Relaxed point defects in Mg2PN3 (Cmc21)

Each is one defect in a periodic cell, named by the atoms that it adds and removes. Nearby atoms may have rearranged, and its site needn't be the most stable one. Unless it was free, the lattice is the bulk crystal's, which may come from another functional.

Ru in place of one P atom (Mg24N36P11Ru, charge -3), loosely relaxed in r2SCAN:
72
Lattice="9.7231 0 0 4.8615 8.4797 0 4.8615 2.8266 9.416" pbc="T T T"
Mg 8.142 6.614 0.019
Mg 11.286 6.617 0.008
Mg 6.493 3.78 0.052
N 8.403 4.592 0.133
N 6.278 1.711 0.17
N 3.581 1.8 0.204
N 11.127 4.595 0.158
N 6.22 7.35 0.156
N 13.204 7.331 0.189
Mg 1.592 1.014 0.264
N 9.766 2.26 0.401
N 4.865 5.035 0.585
N 9.712 7.899 0.59
Mg 3.314 1.924 2.337
Mg 6.385 1.888 2.292
Mg 8.251 4.568 2.31
Mg 11.334 4.65 2.256
P 4.874 4.755 2.26
Mg 12.968 7.419 2.288
Mg 6.431 7.559 2.318
P 9.705 7.55 2.253
N 1.583 1.063 2.397
Ru 9.213 1.633 2.366
N 8.349 6.717 2.541
N 11.045 6.693 2.542
N 6.239 3.947 2.552
N 3.526 3.964 2.62
N 4.864 6.277 2.948
N 9.891 3.561 3.012
N 9.698 9.083 2.971
N 12.665 9.205 2.992
Mg 16.101 9.493 4.416
P 9.791 3.798 4.605
P 14.596 6.568 4.633
P 9.698 9.403 4.64
Mg 6.516 3.736 4.691
Mg 8.118 6.583 4.664
Mg 11.331 6.592 4.666
Mg 12.997 3.783 4.759
N 6.222 7.415 4.918
N 3.454 1.698 4.96
N 8.385 4.558 4.989
Mg 12.942 9.387 4.952
N 6.139 1.75 5.081
N 11.122 4.604 5.089
N 13.224 7.276 5.067
N 9.775 2.247 5.322
N 4.952 5.01 5.272
N 9.736 7.839 5.287
P 14.608 10.423 6.949
P 14.652 4.754 6.957
P 9.722 7.562 6.954
Mg 16.187 7.609 7.015
Mg 17.828 10.373 7.047
Mg 8.142 4.722 7.079
Mg 11.347 4.74 7.135
Mg 13.004 7.524 7.159
Mg 11.285 10.419 7.181
N 13.272 3.944 7.259
N 6.271 3.962 7.336
N 8.352 6.777 7.27
N 13.223 9.615 7.257
N 11.071 6.792 7.366
N 15.936 9.625 7.365
N 14.64 6.32 7.556
N 9.686 9.093 7.625
N 9.721 3.46 7.652
P 14.638 6.558 9.248
P 9.75 3.772 9.294
P 9.712 9.381 9.282
Mg 13.109 3.796 9.411
Mg 8.136 6.624 9.36

Ru in place of one P atom (Mg24N36P11Ru, charge -1), loosely relaxed in r2SCAN:
72
Lattice="9.7231 0 0 4.8615 8.4797 0 4.8615 2.8266 9.416" pbc="T T T"
Mg 1.565 0.94 0.13
Mg 8.152 0.937 0.141
N 3.511 1.728 0.169
N 6.207 1.735 0.17
N 8.36 4.568 0.184
N 11.087 4.567 0.182
N 6.229 7.328 0.228
N 13.216 7.321 0.227
N 9.721 2.216 0.503
N 4.866 5.011 0.588
N 9.726 7.864 0.588
Mg 3.344 1.885 2.303
Mg 6.378 1.887 2.303
P 4.86 4.726 2.256
Mg 8.128 4.741 2.272
Mg 11.317 4.74 2.269
Mg 6.479 7.449 2.345
Mg 12.964 7.446 2.343
P 9.722 7.557 2.265
N 1.626 0.944 2.541
N 8.094 0.938 2.525
Ru 9.723 1.912 2.517
N 3.492 3.931 2.588
N 6.228 3.933 2.593
N 8.371 6.749 2.607
N 11.07 6.746 2.61
N 9.723 3.76 3.029
N 4.858 6.248 2.952
N 9.721 9.092 2.955
P 14.587 6.542 4.629
P 9.726 9.406 4.622
Mg 6.475 3.772 4.739
Mg 12.973 3.77 4.735
P 9.726 3.86 4.682
Mg 8.134 6.588 4.737
Mg 11.314 6.587 4.737
Mg 12.935 9.383 4.665
Mg 16.236 9.384 4.678
N 3.516 1.73 4.977
N 6.214 1.73 4.976
N 6.223 7.341 4.962
N 13.226 7.341 4.96
N 8.347 4.58 5.09
N 11.107 4.578 5.092
N 9.723 2.221 5.214
N 4.862 5.003 5.302
N 9.726 7.864 5.295
P 14.582 10.379 6.904
P 14.581 4.72 6.988
P 9.722 7.573 6.96
Mg 13.001 7.536 7.069
Mg 16.167 7.533 7.073
Mg 11.307 10.381 7.08
Mg 17.862 10.382 7.083
Mg 8.109 4.716 7.158
Mg 11.335 4.717 7.162
N 6.216 3.926 7.332
N 13.226 3.926 7.34
N 8.36 6.783 7.305
N 11.084 6.784 7.305
N 13.219 9.589 7.253
N 15.946 9.59 7.25
N 9.72 3.416 7.62
N 14.581 6.276 7.614
N 9.72 9.101 7.643
P 9.723 3.734 9.275
P 14.584 6.547 9.29
P 9.724 9.37 9.306
Mg 8.127 6.604 9.4
Mg 11.321 6.606 9.397
Mg 13.01 9.433 9.369
Mg 16.159 9.43 9.365

Ru in place of one P atom (Mg24N36P11Ru, charge +1), loosely relaxed in r2SCAN:
72
Lattice="9.7231 0 0 4.8615 8.4797 0 4.8615 2.8266 9.416" pbc="T T T"
N 3.502 1.714 0.235
N 6.225 1.717 0.236
N 8.358 4.556 0.198
N 11.091 4.556 0.201
N 6.227 7.386 0.254
N 13.224 7.385 0.255
N 9.721 2.203 0.467
N 4.865 5.047 0.587
N 9.727 7.853 0.583
P 4.861 4.745 2.25
Mg 8.134 4.731 2.31
Mg 11.313 4.731 2.312
P 9.723 7.552 2.253
Ru 9.721 1.77 2.353
Mg 3.369 1.913 2.35
Mg 6.355 1.914 2.351
Mg 6.488 7.428 2.372
Mg 12.957 7.429 2.375
N 3.495 3.948 2.58
N 6.227 3.949 2.582
N 8.372 6.747 2.595
N 11.072 6.746 2.598
N 1.562 1.003 2.651
N 8.16 1.003 2.659
N 4.859 6.269 2.947
N 9.722 9.082 2.949
N 9.722 3.586 2.974
P 9.726 3.795 4.649
P 14.587 6.565 4.614
P 9.726 9.391 4.609
Mg 6.46 3.781 4.716
Mg 12.991 3.779 4.714
Mg 8.144 6.596 4.721
Mg 11.304 6.595 4.721
N 3.51 1.728 4.939
N 6.217 1.731 4.94
N 6.229 7.362 4.945
N 13.221 7.359 4.945
Mg 12.956 9.397 4.872
Mg 16.215 9.399 4.864
N 8.356 4.562 4.988
N 11.098 4.561 4.987
N 9.726 2.222 5.269
N 4.865 5.032 5.28
N 9.726 7.87 5.305
P 14.585 4.744 6.941
P 14.585 10.404 6.944
P 9.722 7.575 6.97
Mg 8.135 4.729 7.078
Mg 11.312 4.728 7.078
Mg 12.989 7.524 7.078
Mg 16.18 7.526 7.076
Mg 11.295 10.378 7.054
Mg 17.875 10.379 7.053
N 6.225 3.941 7.271
N 13.221 3.942 7.272
N 8.362 6.776 7.304
N 11.081 6.775 7.306
N 13.217 9.593 7.254
N 15.952 9.595 7.257
N 9.719 3.445 7.648
N 14.584 6.283 7.612
N 9.722 9.115 7.661
P 9.726 3.732 9.314
Mg 6.462 3.761 9.347
Mg 12.984 3.761 9.347
P 14.586 6.598 9.272
P 9.726 9.406 9.323
Mg 8.141 6.601 9.411
Mg 11.307 6.602 9.41
Mg 12.997 9.434 9.389
Mg 16.176 9.433 9.389

Ru in place of one P atom (Mg24N36P11Ru, charge +3), loosely relaxed in r2SCAN:
72
Lattice="9.7231 0 0 4.8615 8.4797 0 4.8615 2.8266 9.416" pbc="T T T"
Mg 6.434 3.759 0.006
N 8.355 4.527 0.203
N 11.089 4.534 0.207
N 6.228 7.372 0.249
N 3.507 1.699 0.259
N 6.23 1.69 0.251
N 13.225 7.376 0.251
N 9.722 2.185 0.463
N 4.861 5.038 0.584
N 9.727 7.839 0.581
P 4.859 4.732 2.241
P 9.72 7.543 2.248
Ru 9.723 1.861 2.286
Mg 8.101 4.74 2.315
Mg 11.342 4.75 2.309
Mg 3.366 1.904 2.381
Mg 6.352 1.894 2.381
Mg 6.481 7.407 2.362
Mg 12.965 7.412 2.37
N 1.492 0.992 2.63
N 3.488 3.943 2.581
N 6.223 3.931 2.571
N 8.371 6.736 2.582
N 11.071 6.746 2.6
N 8.235 1.003 2.664
N 4.859 6.251 2.942
N 9.714 9.063 2.943
N 9.737 3.573 2.965
P 14.591 6.557 4.601
P 9.722 9.377 4.598
Mg 6.446 3.771 4.704
P 9.722 3.795 4.682
Mg 12.997 3.777 4.716
Mg 8.142 6.599 4.708
Mg 11.3 6.604 4.716
N 3.506 1.722 4.913
N 6.221 1.718 4.908
N 6.23 7.358 4.927
N 13.22 7.354 4.921
Mg 12.962 9.39 4.9
Mg 16.212 9.39 4.883
N 8.348 4.556 4.96
N 11.091 4.561 4.973
N 9.727 2.222 5.262
N 4.867 5.03 5.276
N 9.72 7.865 5.31
P 14.587 4.737 6.928
P 14.583 10.395 6.946
P 9.718 7.566 6.97
Mg 11.29 10.37 7.041
Mg 17.882 10.373 7.033
Mg 8.133 4.722 7.062
Mg 11.312 4.719 7.076
Mg 12.982 7.512 7.059
Mg 16.189 7.515 7.052
N 13.216 9.581 7.243
N 15.955 9.586 7.244
N 6.226 3.938 7.268
N 13.22 3.942 7.262
N 8.367 6.759 7.311
N 11.076 6.764 7.312
N 14.585 6.28 7.601
N 9.717 3.435 7.653
N 9.721 9.102 7.66
P 14.587 6.619 9.233
Mg 6.497 3.725 9.318
P 9.725 3.713 9.32
Mg 12.959 3.724 9.308
P 9.727 9.392 9.319
Mg 8.145 6.587 9.415
Mg 12.994 9.418 9.38
Mg 16.18 9.423 9.374

Ru in place of one P atom (Mg24N36P11Ru, charge -2, atomic moments summing to 0.8 μB), loosely relaxed in r2SCAN:
72
Lattice="9.7231 0 0 4.8615 8.4797 0 4.8615 2.8266 9.416" pbc="T T T"
Mg 6.469 3.774 0.034
Mg 11.308 6.628 0.012
N 8.386 4.57 0.145
Mg 1.613 0.975 0.207
N 6.28 1.7 0.194
N 3.579 1.788 0.204
N 11.109 4.602 0.18
N 6.241 7.325 0.162
N 13.231 7.366 0.248
N 9.793 2.246 0.4
N 4.849 5.029 0.588
N 9.71 7.885 0.596
Mg 3.312 1.908 2.33
Mg 6.358 1.872 2.312
P 4.862 4.739 2.258
Mg 8.195 4.663 2.289
Mg 11.307 4.669 2.282
Mg 6.459 7.497 2.309
P 9.703 7.548 2.262
N 1.581 1 2.397
Ru 9.371 1.711 2.363
Mg 12.948 7.413 2.352
N 6.232 3.93 2.557
N 3.507 3.951 2.619
N 8.351 6.726 2.572
N 11.042 6.704 2.575
N 4.865 6.263 2.948
N 12.765 9.287 2.899
N 9.781 3.612 3.006
N 9.695 9.079 2.969
Mg 16.125 9.462 4.456
P 9.754 3.803 4.629
P 14.59 6.559 4.628
P 9.693 9.4 4.635
Mg 6.501 3.742 4.709
Mg 8.109 6.586 4.702
Mg 11.302 6.582 4.697
Mg 12.995 3.785 4.757
N 3.455 1.707 4.947
N 6.208 7.41 4.924
Mg 12.936 9.377 4.921
N 8.367 4.562 5.024
N 13.208 7.282 5.023
N 6.151 1.738 5.052
N 11.109 4.584 5.063
N 9.76 2.237 5.303
N 4.939 5.011 5.278
N 9.719 7.849 5.296
P 14.606 10.413 6.944
P 14.639 4.749 6.96
P 9.702 7.566 6.962
Mg 16.175 7.606 7.021
Mg 17.827 10.38 7.031
Mg 8.131 4.719 7.107
Mg 11.333 4.734 7.12
Mg 12.994 7.512 7.132
N 13.224 9.6 7.245
Mg 11.281 10.399 7.161
N 6.253 3.945 7.337
N 13.255 3.949 7.259
N 8.335 6.777 7.278
N 11.057 6.788 7.35
N 15.942 9.625 7.357
N 14.63 6.315 7.566
N 9.665 9.098 7.64
N 9.721 3.45 7.652
P 9.754 3.758 9.299
P 14.631 6.565 9.252
P 9.715 9.383 9.3
Mg 13.096 3.799 9.397
Mg 8.119 6.62 9.371
Mg 13.02 9.427 9.39

Ru in place of one P atom (Mg24N36P11Ru, atomic moments summing to 0.8 μB), loosely relaxed in r2SCAN:
72
Lattice="9.7231 0 0 4.8615 8.4797 0 4.8615 2.8266 9.416" pbc="T T T"
N 3.504 1.718 0.213
N 6.22 1.723 0.213
N 8.36 4.564 0.181
N 11.087 4.564 0.183
N 6.228 7.364 0.232
N 13.22 7.361 0.236
N 9.722 2.207 0.456
N 4.865 5.035 0.583
N 9.727 7.859 0.584
P 4.861 4.738 2.247
Mg 3.35 1.894 2.337
Mg 6.372 1.897 2.337
Mg 8.134 4.732 2.289
Mg 11.31 4.731 2.29
Mg 6.483 7.44 2.35
P 9.722 7.553 2.257
Ru 9.722 1.811 2.393
Mg 12.959 7.44 2.353
N 1.589 0.968 2.636
N 8.131 0.966 2.637
N 3.493 3.939 2.574
N 6.227 3.94 2.58
N 8.371 6.745 2.594
N 11.07 6.744 2.598
N 4.858 6.261 2.944
N 9.721 3.652 2.984
N 9.721 9.085 2.951
P 9.725 3.819 4.649
P 14.585 6.555 4.617
P 9.724 9.396 4.615
Mg 6.466 3.775 4.719
Mg 12.981 3.773 4.714
Mg 8.137 6.59 4.72
Mg 11.308 6.59 4.722
Mg 12.95 9.393 4.796
Mg 16.216 9.395 4.793
N 3.511 1.728 4.955
N 6.212 1.729 4.957
N 8.352 4.57 5.024
N 11.1 4.568 5.023
N 6.225 7.349 4.954
N 13.222 7.347 4.953
N 9.724 2.226 5.251
N 4.861 5.016 5.282
N 9.723 7.864 5.299
P 14.582 10.4 6.923
P 14.583 4.735 6.952
P 9.72 7.571 6.964
Mg 8.127 4.725 7.101
Mg 11.318 4.724 7.101
Mg 12.992 7.53 7.073
Mg 16.175 7.53 7.073
Mg 11.298 10.38 7.062
Mg 17.869 10.382 7.061
N 13.217 9.594 7.249
N 15.948 9.595 7.25
N 6.222 3.937 7.291
N 13.221 3.938 7.296
N 8.36 6.778 7.306
N 11.081 6.778 7.305
N 9.719 3.436 7.639
N 14.582 6.282 7.602
N 9.718 9.107 7.649
P 9.725 3.735 9.299
P 14.585 6.577 9.269
P 9.724 9.393 9.31
Mg 6.444 3.766 9.406
Mg 13 3.763 9.411
Mg 8.134 6.601 9.409
Mg 11.313 6.602 9.404
Mg 13.002 9.435 9.376
Mg 16.168 9.433 9.374

Ru in place of one P atom (Mg24N36P11Ru, charge +2, atomic moments summing to 0.8 μB), loosely relaxed in r2SCAN:
72
Lattice="9.7231 0 0 4.8615 8.4797 0 4.8615 2.8266 9.416" pbc="T T T"
N 3.503 1.71 0.244
N 6.229 1.709 0.246
N 8.358 4.542 0.203
N 11.091 4.543 0.205
N 6.228 7.385 0.255
N 13.227 7.386 0.257
N 9.72 2.195 0.458
N 4.865 5.046 0.581
N 9.726 7.847 0.576
P 4.861 4.74 2.241
P 9.724 7.551 2.246
Ru 9.723 1.857 2.299
Mg 8.109 4.75 2.31
Mg 11.339 4.752 2.311
Mg 3.369 1.908 2.362
Mg 6.356 1.907 2.364
Mg 6.486 7.419 2.37
Mg 12.964 7.422 2.376
N 1.508 1.008 2.645
N 3.494 3.944 2.576
N 6.228 3.943 2.576
N 8.374 6.747 2.594
N 11.075 6.75 2.594
N 8.217 1.012 2.658
N 4.861 6.262 2.937
N 9.722 9.077 2.941
N 9.726 3.588 2.976
P 14.589 6.569 4.598
P 9.726 9.39 4.599
Mg 6.453 3.782 4.706
P 9.726 3.805 4.679
Mg 12.998 3.782 4.707
Mg 8.147 6.606 4.717
Mg 11.303 6.608 4.716
N 3.508 1.73 4.921
N 6.22 1.733 4.92
N 6.231 7.366 4.928
N 13.222 7.365 4.925
Mg 12.959 9.399 4.896
Mg 16.215 9.399 4.886
N 8.353 4.563 4.975
N 11.098 4.567 4.977
N 9.727 2.227 5.262
N 4.866 5.04 5.274
N 9.727 7.874 5.302
P 14.585 4.747 6.927
P 14.585 10.403 6.947
P 9.723 7.576 6.966
Mg 11.29 10.379 7.042
Mg 17.882 10.379 7.04
Mg 8.138 4.735 7.075
Mg 11.311 4.733 7.076
Mg 12.983 7.523 7.057
Mg 16.188 7.526 7.057
N 13.215 9.592 7.245
N 15.956 9.595 7.248
N 6.226 3.949 7.267
N 13.222 3.949 7.266
N 8.363 6.776 7.3
N 11.082 6.774 7.302
N 9.72 3.445 7.647
N 14.585 6.288 7.603
N 9.723 9.116 7.658
P 14.587 6.62 9.243
Mg 6.493 3.739 9.322
P 9.727 3.726 9.317
Mg 12.958 3.737 9.317
P 9.728 9.404 9.318
Mg 8.15 6.596 9.406
Mg 11.298 6.595 9.407
Mg 12.996 9.432 9.381
Mg 16.179 9.434 9.383

Ru in place of one P atom (Mg24N36P11Ru, charge -4, atomic moments summing to 0.9 μB), loosely relaxed in r2SCAN:
72
Lattice="9.7231 0 0 4.8615 8.4797 0 4.8615 2.8266 9.416" pbc="T T T"
Mg 8.139 6.609 0.022
Mg 11.262 6.601 0.026
Mg 6.485 3.759 0.054
N 8.393 4.576 0.125
N 6.217 7.319 0.137
N 13.175 7.262 0.124
N 6.305 1.688 0.153
N 3.61 1.834 0.175
N 11.111 4.586 0.172
Mg 1.611 1.003 0.262
N 9.787 2.237 0.356
N 4.867 5.012 0.593
N 9.696 7.913 0.589
Mg 13.014 7.511 2.246
N 1.681 1.059 2.35
Ru 9.303 1.434 2.276
Mg 3.371 1.926 2.311
Mg 6.448 1.861 2.276
Mg 8.227 4.622 2.287
Mg 11.302 4.634 2.274
P 4.867 4.735 2.272
Mg 6.37 7.587 2.298
P 9.708 7.561 2.255
N 8.341 6.738 2.536
N 11.062 6.71 2.509
N 6.242 3.922 2.554
N 3.516 3.951 2.634
N 9.788 3.673 3.043
N 4.853 6.249 2.957
N 9.725 9.095 2.976
N 12.668 9.249 3.095
Mg 16.066 9.52 4.353
P 9.757 3.859 4.606
Mg 11.346 6.595 4.628
P 14.584 6.567 4.637
Mg 6.526 3.737 4.708
Mg 8.106 6.603 4.66
P 9.694 9.415 4.651
Mg 12.993 3.772 4.789
N 6.208 7.427 4.903
N 3.43 1.675 4.966
Mg 12.939 9.403 4.991
N 6.106 1.775 5.138
N 8.36 4.598 5.067
N 11.124 4.613 5.114
N 13.218 7.26 5.101
N 9.763 2.277 5.325
N 4.965 5.008 5.282
N 9.75 7.837 5.281
P 9.724 7.552 6.947
P 14.606 10.429 6.94
P 14.662 4.755 6.969
Mg 16.171 7.625 6.992
Mg 8.143 4.745 7.119
Mg 11.359 4.734 7.141
Mg 17.825 10.349 7.063
N 13.284 3.93 7.248
Mg 12.994 7.519 7.172
Mg 11.278 10.429 7.205
N 8.335 6.806 7.273
N 13.217 9.621 7.261
N 6.28 3.972 7.362
N 11.059 6.775 7.383
N 15.923 9.626 7.375
N 14.64 6.332 7.549
N 9.724 3.46 7.649
N 9.709 9.074 7.612
P 14.638 6.534 9.248
P 9.763 3.779 9.281
P 9.706 9.349 9.267
Mg 13.149 3.741 9.399
Mg 8.121 6.646 9.357

B in place of one P atom (BMg24N36P11, charge -2), loosely relaxed in r2SCAN:
72
Lattice="9.7231 0 0 4.8615 8.4797 0 4.8615 2.8266 9.416" pbc="T T T"
Mg 3.258 3.771 0.007
Mg 6.467 3.772 0.004
Mg 8.141 6.597 0.023
Mg 11.307 6.597 0.024
Mg 1.538 0.977 0.169
Mg 8.185 0.976 0.169
N 3.504 1.729 0.214
N 6.221 1.732 0.216
N 8.363 4.563 0.217
N 11.086 4.563 0.219
N 6.227 7.349 0.219
N 13.223 7.347 0.219
N 9.724 2.243 0.596
N 4.865 5.022 0.584
N 9.726 7.878 0.595
B 9.721 1.908 2.22
Mg 3.227 1.876 2.338
Mg 6.496 1.878 2.339
P 4.861 4.735 2.256
Mg 8.174 4.654 2.348
Mg 11.271 4.652 2.35
Mg 6.432 7.58 2.345
P 9.722 7.568 2.257
Mg 13.015 7.581 2.345
N 8.385 1.121 2.499
N 11.058 1.121 2.501
N 3.499 3.935 2.588
N 6.222 3.936 2.591
N 8.36 6.756 2.582
N 11.084 6.757 2.583
N 9.719 3.406 2.948
N 4.859 6.267 2.943
N 9.72 9.105 2.947
P 9.725 3.716 4.555
P 14.587 6.565 4.613
P 9.726 9.399 4.613
Mg 13.033 9.444 4.563
Mg 16.14 9.443 4.564
Mg 6.461 3.761 4.713
Mg 12.986 3.76 4.713
Mg 8.128 6.575 4.704
Mg 11.321 6.576 4.702
N 13.226 7.37 4.95
N 3.499 1.708 4.966
N 6.229 1.71 4.965
N 8.364 4.533 4.97
N 11.085 4.535 4.968
N 6.225 7.371 4.952
N 9.727 2.189 5.305
N 4.864 5.025 5.298
N 9.726 7.851 5.286
P 14.583 4.741 6.985
P 9.722 7.562 6.954
P 14.584 10.389 6.962
Mg 8.125 4.702 7.088
Mg 11.32 4.704 7.086
Mg 13.003 7.562 7.074
Mg 16.166 7.561 7.076
Mg 11.326 10.379 7.096
Mg 17.842 10.379 7.097
N 6.22 3.941 7.323
N 13.223 3.94 7.321
N 8.359 6.766 7.297
N 11.085 6.767 7.298
N 13.226 9.602 7.335
N 15.941 9.601 7.337
N 9.722 3.447 7.648
N 14.581 6.287 7.636
N 9.72 9.093 7.64
P 9.726 3.756 9.307
P 14.587 6.531 9.336
P 9.726 9.384 9.309

B in place of one P atom (BMg24N36P11), loosely relaxed in r2SCAN:
72
Lattice="9.7231 0 0 4.8615 8.4797 0 4.8615 2.8266 9.416" pbc="T T T"
Mg 1.509 0.937 0.002
Mg 3.235 3.77 0.021
Mg 6.437 3.756 0.012
N 8.342 4.556 0.164
N 11.069 4.587 0.241
N 13.22 7.398 0.189
N 3.461 1.704 0.267
N 6.217 7.361 0.255
N 6.22 1.689 0.372
N 9.713 2.253 0.624
N 4.83 5.039 0.581
N 9.687 7.851 0.58
B 9.795 2.134 2.169
P 4.833 4.737 2.247
P 9.691 7.563 2.239
Mg 8.145 4.688 2.296
Mg 13.084 7.545 2.3
Mg 3.097 1.869 2.367
Mg 6.188 1.958 2.44
Mg 11.276 4.755 2.379
Mg 6.425 7.503 2.367
N 3.479 3.908 2.573
N 6.217 3.969 2.579
N 8.366 6.715 2.579
N 11.116 6.869 2.584
N 9.199 0.882 2.745
N 10.848 1.04 2.664
N 9.695 3.471 2.912
N 9.556 9.086 2.931
N 4.831 6.25 2.953
P 9.72 3.758 4.548
P 14.579 6.559 4.621
P 9.688 9.375 4.581
Mg 6.471 3.787 4.703
Mg 12.986 3.785 4.702
Mg 8.132 6.572 4.7
Mg 11.33 6.637 4.695
Mg 13.144 9.4 4.731
N 6.27 1.674 4.761
Mg 16.146 9.425 4.765
N 11.085 4.589 4.884
N 6.226 7.36 4.938
N 3.508 1.738 4.978
N 8.362 4.543 4.968
N 13.23 7.351 5.002
N 9.767 2.265 5.323
N 4.872 5.02 5.287
N 9.717 7.862 5.293
Mg 11.295 4.735 6.977
P 14.579 4.743 6.951
P 9.713 7.562 6.966
Mg 11.32 10.354 6.995
P 14.595 10.437 6.968
Mg 8.123 4.711 7.069
Mg 13.001 7.535 7.122
Mg 16.171 7.55 7.075
Mg 17.855 10.389 7.101
N 6.2 3.898 7.274
N 13.194 3.972 7.285
N 8.35 6.771 7.311
N 11.068 6.758 7.312
N 13.222 9.628 7.27
N 15.943 9.608 7.298
N 14.617 6.266 7.641
N 9.736 9.106 7.635
N 9.746 3.489 7.687
P 14.588 6.561 9.32
P 9.724 9.401 9.304
P 9.706 3.74 9.356
Mg 13.032 3.825 9.386
Mg 12.976 9.428 9.393
Mg 16.165 9.445 9.413

B in place of one P atom (BMg24N36P11, charge +2, atomic moments summing to 1.4 μB), loosely relaxed in r2SCAN:
72
Lattice="9.7231 0 0 4.8615 8.4797 0 4.8615 2.8266 9.416" pbc="T T T"
Mg 3.27 3.761 0.008
Mg 6.439 3.764 0.006
N 8.353 4.541 0.206
N 11.086 4.563 0.216
N 13.228 7.416 0.249
N 3.47 1.689 0.318
N 6.236 1.691 0.338
N 6.222 7.398 0.252
N 9.737 2.241 0.64
N 4.852 5.056 0.579
N 9.714 7.837 0.572
B 9.748 2.244 2.116
P 4.85 4.745 2.239
P 9.712 7.552 2.231
Mg 8.138 4.726 2.334
Mg 11.301 4.759 2.345
Mg 3.318 1.935 2.404
Mg 6.265 1.96 2.413
Mg 6.453 7.414 2.352
Mg 13.01 7.45 2.352
N 3.483 3.949 2.576
N 6.224 3.965 2.579
N 8.361 6.752 2.584
N 11.092 6.803 2.59
N 9.151 0.906 2.763
N 10.496 0.937 2.755
N 9.724 3.461 2.917
N 4.851 6.259 2.943
N 9.665 9.077 2.92
P 9.724 3.753 4.575
P 14.585 6.567 4.603
P 9.71 9.37 4.57
Mg 6.452 3.796 4.703
Mg 12.987 3.799 4.703
Mg 8.14 6.596 4.705
Mg 11.307 6.618 4.706
N 6.246 1.708 4.816
N 3.479 1.726 4.868
N 8.361 4.547 4.906
N 11.081 4.565 4.897
N 6.226 7.371 4.932
N 13.225 7.374 4.938
Mg 13.033 9.409 4.919
Mg 16.153 9.407 4.931
N 9.731 2.248 5.308
N 4.86 5.045 5.278
N 9.717 7.874 5.299
P 14.58 4.749 6.932
Mg 8.139 4.72 7.017
Mg 11.295 4.73 7.008
P 9.716 7.57 6.969
Mg 11.297 10.369 7.03
P 14.584 10.439 6.97
Mg 17.866 10.386 7.049
Mg 12.993 7.519 7.106
Mg 16.177 7.524 7.104
N 6.218 3.929 7.242
N 13.208 3.951 7.253
N 8.361 6.76 7.299
N 11.076 6.767 7.3
N 13.217 9.608 7.253
N 15.948 9.608 7.262
N 14.591 6.262 7.644
N 9.714 9.12 7.648
N 9.722 3.482 7.688
Mg 6.421 3.774 9.315
Mg 13.015 3.797 9.323
P 14.588 6.581 9.304
P 9.722 9.418 9.316
P 9.716 3.73 9.363
Mg 12.983 9.426 9.391
Mg 16.184 9.442 9.396

B in place of one P atom (BMg24N36P11, charge +4), loosely relaxed in r2SCAN:
72
Lattice="9.7231 0 0 4.8615 8.4797 0 4.8615 2.8266 9.416" pbc="T T T"
Mg 6.431 3.758 0.008
Mg 11.317 6.631 -0.001
N 8.351 4.533 0.211
N 11.086 4.565 0.204
N 3.48 1.7 0.31
N 6.237 1.692 0.326
N 6.212 7.418 0.284
N 13.24 7.432 0.278
N 9.741 2.256 0.632
N 4.857 5.06 0.583
N 9.712 7.842 0.576
B 9.734 2.306 2.077
P 4.854 4.74 2.24
P 9.713 7.548 2.232
Mg 8.134 4.732 2.344
Mg 11.302 4.755 2.337
Mg 6.283 1.95 2.411
Mg 3.393 1.957 2.393
Mg 6.484 7.356 2.377
Mg 12.971 7.376 2.381
N 3.48 3.963 2.578
N 6.225 3.959 2.58
N 8.369 6.742 2.588
N 11.078 6.774 2.583
N 9.141 0.882 2.658
N 10.381 0.88 2.661
N 9.727 3.446 2.93
N 4.859 6.251 2.942
N 9.688 9.071 2.924
P 9.723 3.737 4.587
P 14.585 6.574 4.584
P 9.716 9.374 4.57
Mg 6.439 3.788 4.707
Mg 12.996 3.799 4.707
Mg 8.155 6.601 4.706
Mg 11.286 6.612 4.695
N 6.244 1.714 4.835
N 3.484 1.73 4.865
N 8.362 4.534 4.898
N 11.075 4.548 4.899
N 6.225 7.4 4.889
N 13.219 7.39 4.888
Mg 12.98 9.404 5.039
Mg 16.197 9.411 5.044
N 9.723 2.22 5.295
N 4.865 5.074 5.281
N 9.721 7.885 5.303
P 14.581 4.762 6.93
Mg 8.14 4.717 7.022
Mg 11.292 4.725 7.021
P 9.717 7.576 6.963
Mg 11.281 10.387 7.034
P 14.582 10.433 6.981
Mg 17.888 10.405 7.045
Mg 12.985 7.511 7.115
Mg 16.182 7.525 7.125
N 6.216 3.944 7.236
N 13.211 3.964 7.241
N 8.363 6.761 7.282
N 11.074 6.771 7.296
N 13.213 9.599 7.264
N 15.961 9.615 7.267
N 14.588 6.277 7.636
N 9.719 3.473 7.681
N 9.716 9.121 7.673
Mg 6.45 3.782 9.29
Mg 12.997 3.8 9.297
P 14.588 6.598 9.284
P 9.725 9.417 9.334
P 9.719 3.727 9.358
Mg 8.142 6.591 9.415
Mg 12.987 9.434 9.408
